Relaxed crystal structures

NaAu2Sb2 (C2/m), relaxed in r2SCAN+rVV10:
{"group": "C2/m", "cell": {"a": 11.957, "b": 4.551, "c": 5.009, "beta": 116.5}, "sites": [["Na", "2a", 0, 0, 0], ["Au", "4i", 0.22, 0, 0.8234], ["Sb", "4i", 0.3766, 0, 0.4826]]}

RbAu2Sb2 (C2/m), relaxed in r2SCAN+rVV10:
{"group": "C2/m", "cell": {"a": 12.032, "b": 4.677, "c": 5.11, "beta": 112.61}, "sites": [["Rb", "2a", 0, 0, 0], ["Au", "4i", 0.2423, 0, 0.8262], ["Sb", "4i", 0.3652, 0, 0.4357]]}

NdCu2Sn2 (C2/m), relaxed in r2SCAN+rVV10:
{"group": "C2/m", "cell": {"a": 11.119, "b": 4.258, "c": 4.645, "beta": 109.88}, "sites": [["Nd", "2a", 0, 0, 0], ["Cu", "4i", 0.256, 0, 0.8492], ["Sn", "4i", 0.3628, 0, 0.4325]]}

Au2TlSb2 (C2/m), relaxed in r2SCAN+rVV10:
{"group": "C2/m", "cell": {"a": 12.073, "b": 4.518, "c": 5.034, "beta": 113.33}, "sites": [["Au", "4i", 0.2129, 0, 0.8252], ["Tl", "2a", 0, 0, 0], ["Sb", "4i", 0.376, 0, 0.4807]]}

SrCu2Sn2 (C2/m), relaxed in r2SCAN+rVV10:
{"group": "C2/m", "cell": {"a": 11.184, "b": 4.282, "c": 4.826, "beta": 108}, "sites": [["Sr", "2a", 0, 0, 0], ["Cu", "4i", 0.2592, 0, 0.8616], ["Sn", "4i", 0.3541, 0, 0.4267]]}
